Relaxed crystal structures

NaPO3NH3 (P63), relaxed in r2SCAN:
{"group": "P6_3", "cell": {"a": 5.743, "c": 5.996}, "sites": [["Na", "2a", 0, 0, 0], ["P", "2b", "1/3", "2/3", 0.1901], ["O", "6c", 0.1496, 0.3738, 0.2484], ["N", "2b", "1/3", "2/3", 0.8922], ["H", "6c", 0.155, 0.6475, 0.8313]]}

KBePO4 (P63), relaxed in r2SCAN:
{"group": "P6_3", "cell": {"a": 4.891, "c": 8.31}, "sites": [["K", "2a", 0, 0, 0.25], ["Be", "2b", "1/3", "2/3", 0.0698], ["P", "2b", "1/3", "2/3", 0.4513], ["O", "2b", "1/3", "2/3", 0.2671], ["O", "6c", 0.6101, 0.5982, 0.0107]]}

KB2PO6 (P1), relaxed in r2SCAN:
{"group": "P1", "cell": {"a": 4.871, "b": 4.601, "c": 4.884, "alpha": 98.14, "beta": 103.84, "gamma": 96.7}, "sites": [["K", "1a", 0.352, 0.352, 0.352], ["P", "1a", 0.0475, 0.846, 0.7034], ["B", "1a", 0.644, 0.1161, 0.8962], ["B", "1a", 0.8028, 0.6788, 0.1076], ["O", "1a", 0.35, -0.0433, 0.683], ["O", "1a", 0.6075, 0.4194, -0.0445], ["O", "1a", -0.0873, 0.6251, 0.4193], ["O", "1a", -0.1349, 0.0956, 0.7253], ["O", "1a", 0.7017, -0.0439, 0.1238], ["O", "1a", 0.062, 0.7023, -0.0275]]}

KB2PO6 (Cc), relaxed in r2SCAN:
{"group": "Cc", "cell": {"a": 7.608, "b": 6.079, "c": 9.194, "beta": 88.33}, "sites": [["K", "4a", 0.332, 0.8674, 0.467], ["P", "4a", 0.6401, 0.0561, 0.2161], ["B", "4a", 0.9422, 0.9153, 0.3404], ["B", "4a", 0.9642, 0.168, 0.1202], ["O", "4a", 0.9817, 0.6765, 0.286], ["O", "4a", -0.0071, 0.055, -0.0131], ["O", "4a", 0.0636, 0.3935, 0.1056], ["O", "4a", 0.7425, 0.9338, 0.3331], ["O", "4a", 0.0258, 0.0678, 0.2466], ["O", "4a", 0.7666, 0.2215, 0.1404]]}

KB2PO6 (Fdd2), relaxed in r2SCAN:
{"group": "Fdd2", "cell": {"a": 6.612, "b": 17.062, "c": 7.726}, "sites": [["K", "8a", 0, 0, 0.45], ["P", "8a", 0, 0, 0.0323], ["B", "16b", 0.2449, 0.1237, 0.0844], ["O", "16b", 0.1496, 0.0451, 0.1464], ["O", "16b", 0.8832, 0.0608, 0.9239], ["O", "16b", 0.2036, 0.1267, 0.8984]]}

KB2PO6 (Ama2), relaxed in r2SCAN:
{"group": "Ama2", "cell": {"a": 8.639, "b": 6.846, "c": 7.506}, "sites": [["K", "4a", 0, 0, 0.427], ["P", "4a", 0, 0, -0.0096], ["B", "4b", 0.25, 0.2205, 0.0369], ["B", "4b", 0.25, 0.9721, 0.7901], ["O", "8c", 0.1034, 0.1254, 0.1117], ["O", "8c", 0.1089, 0.874, 0.8769], ["O", "4b", 0.25, 0.1801, 0.8444], ["O", "4b", 0.25, 0.4205, 0.103]]}

KB2PO6 (Cc), relaxed in r2SCAN:
{"group": "Cc", "cell": {"a": 8.159, "b": 6.657, "c": 9.24, "beta": 116.25}, "sites": [["K", "4a", 0.55, 0.8744, 0], ["B", "4a", 0.9246, 0.9035, -0.0326], ["B", "4a", -0.0194, 0.1017, 0.2205], ["P", "4a", 0.7435, 0.6394, 0.7331], ["O", "4a", 0.8759, 0.0393, 0.06], ["O", "4a", 0.7715, 0.7535, 0.888], ["O", "4a", 0.0849, 0.7719, 0.0835], ["O", "4a", -0.0369, 0.9969, 0.8467], ["O", "4a", 0.1929, 0.081, 0.25], ["O", "4a", 0.928, 0.6654, 0.7234]]}

KB2PO6 (Cc), relaxed in r2SCAN:
{"group": "Cc", "cell": {"a": 7.092, "b": 6.344, "c": 9.513, "beta": 85.96}, "sites": [["K", "4a", 0.332, 0.8363, 0.467], ["B", "4a", 0.5846, 0.0333, 0.1953], ["P", "4a", 0.8875, 0.8816, 0.314], ["B", "4a", 0.908, 0.1849, 0.1096], ["O", "4a", 0.9136, 0.6517, 0.2658], ["O", "4a", 0.9624, 0.0795, 0.959], ["O", "4a", 0.0114, 0.3777, 0.1049], ["O", "4a", 0.6747, 0.9321, 0.3192], ["O", "4a", -0.0079, 0.0365, 0.2118], ["O", "4a", 0.7089, 0.1861, 0.1291]]}
